Relaxed structures from a DFT study of CCHC(C)O adsorbed on Ru(10-15)

They can include metastable forms and reference structures, such as a clean host or a free molecule. Learned potentials proposed many of the starting structures, and made any amorphous part.

A slab (C4HORu80), relaxed in rev-vdW-DF2 with the first 40 atoms held:
86
Lattice="12.5651 0 0 -1.1695 10.7792 0 0 0 22.5" pbc="T T F"
Ru 6.883 0.747 6
Ru 6.591 3.442 6
Ru 6.299 6.136 6
Ru 6.006 8.831 6
Ru 0.308 0.034 6.134
Ru 0.016 2.728 6.134
Ru -0.276 5.423 6.134
Ru -0.569 8.118 6.134
Ru 4.544 1.856 6.804
Ru 4.252 4.551 6.804
Ru 3.96 7.246 6.804
Ru 3.667 9.941 6.804
Ru 10.535 1.143 6.937
Ru 10.242 3.838 6.937
Ru 9.95 6.533 6.937
Ru 9.657 9.227 6.937
Ru 2.498 0.271 7.607
Ru 2.205 2.966 7.607
Ru 1.913 5.661 7.607
Ru 1.621 8.355 7.607
Ru 8.196 2.252 7.741
Ru 7.903 4.947 7.741
Ru 7.611 7.642 7.741
Ru 7.318 10.337 7.741
Ru 0.159 1.381 8.411
Ru -0.134 4.075 8.411
Ru -0.426 6.77 8.411
Ru -0.718 9.465 8.411
Ru 6.149 0.667 8.544
Ru 5.857 3.362 8.544
Ru 5.564 6.057 8.544
Ru 5.272 8.752 8.544
Ru 10.385 2.49 9.214
Ru 10.092 5.185 9.214
Ru 9.8 7.88 9.214
Ru 9.508 10.574 9.214
Ru 3.81 1.777 9.348
Ru 3.518 4.471 9.348
Ru 3.225 7.166 9.348
Ru 2.933 9.861 9.348
Ru 8.33 0.911 10.013
Ru 8.062 3.597 10.02
Ru 7.759 6.297 10.014
Ru 7.449 8.979 9.99
Ru 1.767 0.193 10.118
Ru 1.48 2.896 10.114
Ru 1.173 5.589 10.119
Ru 0.89 8.272 10.115
Ru 5.994 2.022 10.797
Ru 5.704 4.702 10.8
Ru 5.42 7.409 10.806
Ru 5.131 10.091 10.81
Ru 11.99 1.3 10.912
Ru 11.678 3.992 10.947
Ru 11.131 9.37 10.938
Ru 11.377 6.701 10.977
Ru 3.921 0.431 11.641
Ru 3.632 3.123 11.64
Ru 3.342 5.816 11.639
Ru 3.049 8.498 11.637
Ru 9.335 5.111 11.736
Ru 9.077 7.756 11.747
Ru 8.764 10.57 11.719
Ru 9.596 2.383 11.848
Ru 1.601 1.558 12.331
Ru 1.314 4.256 12.319
Ru 0.751 9.604 12.327
Ru 0.971 6.931 12.357
Ru 7.494 0.843 12.491
Ru 7.249 3.518 12.48
Ru 6.944 6.169 12.481
Ru 6.63 8.905 12.593
Ru 11.852 2.642 13.095
Ru 11.623 5.301 13.107
C 8.561 9.129 13.14
Ru 11.091 10.774 13.089
Ru 5.288 1.946 13.233
Ru 5.01 4.633 13.236
Ru 4.724 7.324 13.237
Ru 11.328 8.082 13.184
Ru 4.407 10.021 13.234
C 10.42 1.067 13.428
C 9.433 9.515 14.253
C 10.682 0.181 14.555
O 10.163 8.586 14.852
H 10.973 0.516 15.555

A slab (C4HORu80), relaxed in rev-vdW-DF2 with the first 40 atoms held:
86
Lattice="12.5651 0 0 -1.1695 10.7792 0 0 0 22.5" pbc="T T F"
Ru 6.883 0.747 6
Ru 6.591 3.442 6
Ru 6.299 6.136 6
Ru 6.006 8.831 6
Ru 0.308 0.034 6.134
Ru 0.016 2.728 6.134
Ru -0.276 5.423 6.134
Ru -0.569 8.118 6.134
Ru 4.544 1.856 6.804
Ru 4.252 4.551 6.804
Ru 3.96 7.246 6.804
Ru 3.667 9.941 6.804
Ru 10.535 1.143 6.937
Ru 10.242 3.838 6.937
Ru 9.95 6.533 6.937
Ru 9.657 9.227 6.937
Ru 2.498 0.271 7.607
Ru 2.205 2.966 7.607
Ru 1.913 5.661 7.607
Ru 1.621 8.355 7.607
Ru 8.196 2.252 7.741
Ru 7.903 4.947 7.741
Ru 7.611 7.642 7.741
Ru 7.318 10.337 7.741
Ru 0.159 1.381 8.411
Ru -0.134 4.075 8.411
Ru -0.426 6.77 8.411
Ru -0.718 9.465 8.411
Ru 6.149 0.667 8.544
Ru 5.857 3.362 8.544
Ru 5.564 6.057 8.544
Ru 5.272 8.752 8.544
Ru 10.385 2.49 9.214
Ru 10.092 5.185 9.214
Ru 9.8 7.88 9.214
Ru 9.508 10.574 9.214
Ru 3.81 1.777 9.348
Ru 3.518 4.471 9.348
Ru 3.225 7.166 9.348
Ru 2.933 9.861 9.348
Ru 8.355 0.901 10.02
Ru 8.033 3.607 9.994
Ru 7.764 6.291 10.018
Ru 7.465 8.988 10.006
Ru 1.772 0.189 10.116
Ru 1.475 2.886 10.116
Ru 1.183 5.574 10.109
Ru 0.895 8.276 10.109
Ru 5.988 2.017 10.792
Ru 5.676 4.73 10.773
Ru 5.416 7.418 10.799
Ru 5.121 10.097 10.811
Ru 11.71 3.986 10.95
Ru 11.385 6.681 10.947
Ru 11.1 9.374 10.93
Ru 11.982 1.308 10.951
Ru 3.927 0.422 11.641
Ru 3.62 3.121 11.641
Ru 9.658 2.37 11.745
Ru 3.338 5.832 11.651
Ru 9.043 7.795 11.737
Ru 3.053 8.514 11.654
Ru 8.77 10.471 11.722
Ru 9.36 5.131 11.801
Ru 1.596 1.532 12.33
Ru 1.311 4.224 12.337
Ru 1.006 6.918 12.32
Ru 0.703 9.618 12.323
Ru 7.63 0.785 12.527
Ru 7.219 3.564 12.549
Ru 6.933 6.238 12.479
Ru 6.679 8.905 12.473
Ru 11.961 2.645 13.127
Ru 11.654 5.38 13.105
Ru 11.317 8.049 13.085
Ru 11.029 10.699 13.088
C 9.077 3.745 13.241
Ru 4.975 4.677 13.23
Ru 4.728 7.338 13.234
Ru 4.414 9.982 13.242
Ru 5.299 1.923 13.262
C 7.125 2.158 14.043
C 9.486 2.706 14.172
C 8.393 1.785 14.548
O 10.697 2.622 14.692
H 8.568 1.038 15.328

A slab (C4HORu80), relaxed in rev-vdW-DF2 with the first 40 atoms held:
86
Lattice="12.5651 0 0 -1.1695 10.7792 0 0 0 22.5" pbc="T T F"
Ru 6.883 0.747 6
Ru 6.591 3.442 6
Ru 6.299 6.136 6
Ru 6.006 8.831 6
Ru 0.308 0.034 6.134
Ru 0.016 2.728 6.134
Ru -0.276 5.423 6.134
Ru -0.569 8.118 6.134
Ru 4.544 1.856 6.804
Ru 4.252 4.551 6.804
Ru 3.96 7.246 6.804
Ru 3.667 9.941 6.804
Ru 10.535 1.143 6.937
Ru 10.242 3.838 6.937
Ru 9.95 6.533 6.937
Ru 9.657 9.227 6.937
Ru 2.498 0.271 7.607
Ru 2.205 2.966 7.607
Ru 1.913 5.661 7.607
Ru 1.621 8.355 7.607
Ru 8.196 2.252 7.741
Ru 7.903 4.947 7.741
Ru 7.611 7.642 7.741
Ru 7.318 10.337 7.741
Ru 0.159 1.381 8.411
Ru -0.134 4.075 8.411
Ru -0.426 6.77 8.411
Ru -0.718 9.465 8.411
Ru 6.149 0.667 8.544
Ru 5.857 3.362 8.544
Ru 5.564 6.057 8.544
Ru 5.272 8.752 8.544
Ru 10.385 2.49 9.214
Ru 10.092 5.185 9.214
Ru 9.8 7.88 9.214
Ru 9.508 10.574 9.214
Ru 3.81 1.777 9.348
Ru 3.518 4.471 9.348
Ru 3.225 7.166 9.348
Ru 2.933 9.861 9.348
Ru 8.356 0.913 10.003
Ru 8.06 3.601 10.003
Ru 7.752 6.294 9.988
Ru 7.467 8.989 10.018
Ru 1.771 0.192 10.109
Ru 1.475 2.884 10.12
Ru 1.192 5.577 10.132
Ru 0.879 8.275 10.119
Ru 6.006 2.017 10.793
Ru 5.711 4.707 10.795
Ru 5.395 7.401 10.814
Ru 5.114 10.1 10.806
Ru 11.962 1.293 10.936
Ru 11.675 3.989 10.918
Ru 11.085 9.388 10.926
Ru 11.37 6.688 10.956
Ru 3.935 0.45 11.636
Ru 3.368 5.799 11.627
Ru 3.105 8.517 11.647
Ru 9.639 2.415 11.737
Ru 3.622 3.121 11.653
Ru 9.334 5.095 11.744
Ru 9.006 7.789 11.745
Ru 8.748 10.495 11.735
Ru 1.57 1.531 12.329
Ru 1.302 4.176 12.319
Ru 1.012 6.84 12.43
Ru 0.659 9.702 12.406
Ru 7.557 0.815 12.466
Ru 7.263 3.52 12.464
Ru 6.959 6.21 12.475
Ru 6.668 8.904 12.475
Ru 11.889 2.665 13.082
Ru 11.006 10.731 13.087
Ru 5.327 1.955 13.223
Ru 5.043 4.608 13.229
Ru 11.469 5.254 13.163
Ru 11.158 8.096 13.162
Ru 4.79 7.317 13.315
C 1.953 8.519 13.305
Ru 4.476 10.086 13.254
C -0.244 6.827 14.133
C 2.156 7.574 14.389
C 1.048 6.711 14.73
O 3.363 7.286 14.8
H 1.298 5.84 15.346

A slab (C4HORu80), relaxed in rev-vdW-DF2 with the first 40 atoms held:
86
Lattice="12.5651 0 0 -1.1695 10.7792 0 0 0 22.5" pbc="T T F"
Ru 6.883 0.747 6
Ru 6.591 3.442 6
Ru 6.299 6.136 6
Ru 6.006 8.831 6
Ru 0.308 0.034 6.134
Ru 0.016 2.728 6.134
Ru -0.276 5.423 6.134
Ru -0.569 8.118 6.134
Ru 4.544 1.856 6.804
Ru 4.252 4.551 6.804
Ru 3.96 7.246 6.804
Ru 3.667 9.941 6.804
Ru 10.535 1.143 6.937
Ru 10.242 3.838 6.937
Ru 9.95 6.533 6.937
Ru 9.657 9.227 6.937
Ru 2.498 0.271 7.607
Ru 2.205 2.966 7.607
Ru 1.913 5.661 7.607
Ru 1.621 8.355 7.607
Ru 8.196 2.252 7.741
Ru 7.903 4.947 7.741
Ru 7.611 7.642 7.741
Ru 7.318 10.337 7.741
Ru 0.159 1.381 8.411
Ru -0.134 4.075 8.411
Ru -0.426 6.77 8.411
Ru -0.718 9.465 8.411
Ru 6.149 0.667 8.544
Ru 5.857 3.362 8.544
Ru 5.564 6.057 8.544
Ru 5.272 8.752 8.544
Ru 10.385 2.49 9.214
Ru 10.092 5.185 9.214
Ru 9.8 7.88 9.214
Ru 9.508 10.574 9.214
Ru 3.81 1.777 9.348
Ru 3.518 4.471 9.348
Ru 3.225 7.166 9.348
Ru 2.933 9.861 9.348
Ru 8.341 0.912 10.006
Ru 8.06 3.606 10.014
Ru 7.755 6.294 10.003
Ru 7.457 8.999 10.012
Ru 1.768 0.193 10.118
Ru 1.474 2.884 10.109
Ru 1.182 5.573 10.117
Ru 0.894 8.274 10.123
Ru 6.002 2.017 10.799
Ru 5.711 4.703 10.798
Ru 5.415 7.407 10.805
Ru 5.122 10.101 10.805
Ru 11.406 6.698 10.926
Ru 11.123 9.371 10.923
Ru 11.977 1.299 10.95
Ru 11.684 3.986 10.95
Ru 3.927 0.42 11.642
Ru 3.634 3.121 11.633
Ru 3.331 5.821 11.641
Ru 3.041 8.515 11.643
Ru 9.627 2.407 11.743
Ru 9.312 5.125 11.831
Ru 9.068 7.807 11.76
Ru 8.756 10.518 11.755
Ru 1.616 1.559 12.323
Ru 1.333 4.196 12.323
Ru 1.014 6.91 12.335
Ru 0.711 9.625 12.339
Ru 7.531 0.843 12.477
Ru 7.25 3.498 12.482
Ru 6.909 6.175 12.476
Ru 6.631 8.889 12.521
Ru 11.93 2.647 13.088
Ru 11.601 5.342 13.086
Ru 11.313 8.014 13.147
Ru 11.012 10.743 13.106
Ru 5.301 1.939 13.229
Ru 4.997 4.624 13.225
Ru 4.669 7.307 13.236
Ru 4.394 10.041 13.237
C 9.512 9.338 13.31
C 9.843 6.39 13.431
C 8.775 8.441 14.159
C 9.672 7.28 14.531
O 7.528 8.548 14.456
H 9.892 7.028 15.574

A slab (C4HORu80), relaxed in rev-vdW-DF2 with the first 40 atoms held:
86
Lattice="12.5651 0 0 -1.1695 10.7792 0 0 0 22.5" pbc="T T F"
Ru 6.883 0.747 6
Ru 6.591 3.442 6
Ru 6.299 6.136 6
Ru 6.006 8.831 6
Ru 0.308 0.034 6.134
Ru 0.016 2.728 6.134
Ru -0.276 5.423 6.134
Ru -0.569 8.118 6.134
Ru 4.544 1.856 6.804
Ru 4.252 4.551 6.804
Ru 3.96 7.246 6.804
Ru 3.667 9.941 6.804
Ru 10.535 1.143 6.937
Ru 10.242 3.838 6.937
Ru 9.95 6.533 6.937
Ru 9.657 9.227 6.937
Ru 2.498 0.271 7.607
Ru 2.205 2.966 7.607
Ru 1.913 5.661 7.607
Ru 1.621 8.355 7.607
Ru 8.196 2.252 7.741
Ru 7.903 4.947 7.741
Ru 7.611 7.642 7.741
Ru 7.318 10.337 7.741
Ru 0.159 1.381 8.411
Ru -0.134 4.075 8.411
Ru -0.426 6.77 8.411
Ru -0.718 9.465 8.411
Ru 6.149 0.667 8.544
Ru 5.857 3.362 8.544
Ru 5.564 6.057 8.544
Ru 5.272 8.752 8.544
Ru 10.385 2.49 9.214
Ru 10.092 5.185 9.214
Ru 9.8 7.88 9.214
Ru 9.508 10.574 9.214
Ru 3.81 1.777 9.348
Ru 3.518 4.471 9.348
Ru 3.225 7.166 9.348
Ru 2.933 9.861 9.348
Ru 8.344 0.903 10.011
Ru 8.046 3.599 10.006
Ru 7.739 6.279 10
Ru 7.445 9 10.008
Ru 1.768 0.198 10.117
Ru 1.47 2.884 10.115
Ru 1.187 5.569 10.117
Ru 0.897 8.275 10.127
Ru 6.003 2.017 10.804
Ru 5.71 4.71 10.792
Ru 5.425 7.398 10.817
Ru 5.115 10.119 10.804
Ru 11.415 6.696 10.922
Ru 11.126 9.386 10.921
Ru 11.97 1.288 10.96
Ru 11.681 4.002 10.954
Ru 3.635 3.126 11.647
Ru 3.338 5.824 11.648
Ru 3.045 8.513 11.646
Ru 3.917 0.421 11.65
Ru 9.626 2.403 11.736
Ru 9.09 7.795 11.685
Ru 9.346 5.096 11.767
Ru 8.764 10.498 11.767
Ru 1.586 1.55 12.335
Ru 1.308 4.207 12.334
Ru 1.031 6.894 12.329
Ru 0.729 9.643 12.329
Ru 7.537 0.862 12.478
Ru 7.252 3.507 12.479
Ru 6.604 8.933 12.521
Ru 6.983 6.227 12.56
Ru 11.917 2.661 13.091
Ru 11.561 5.383 13.106
Ru 11.245 8.027 13.096
Ru 10.98 10.681 13.112
Ru 5.301 1.953 13.228
Ru 5.018 4.639 13.221
Ru 4.672 7.312 13.248
Ru 4.377 10.051 13.24
C 9.477 9.161 13.348
C 9.753 6.466 13.352
C 8.585 6.913 14.115
C 8.412 8.399 14.066
O 7.341 8.972 14.515
H 8.188 6.365 14.983
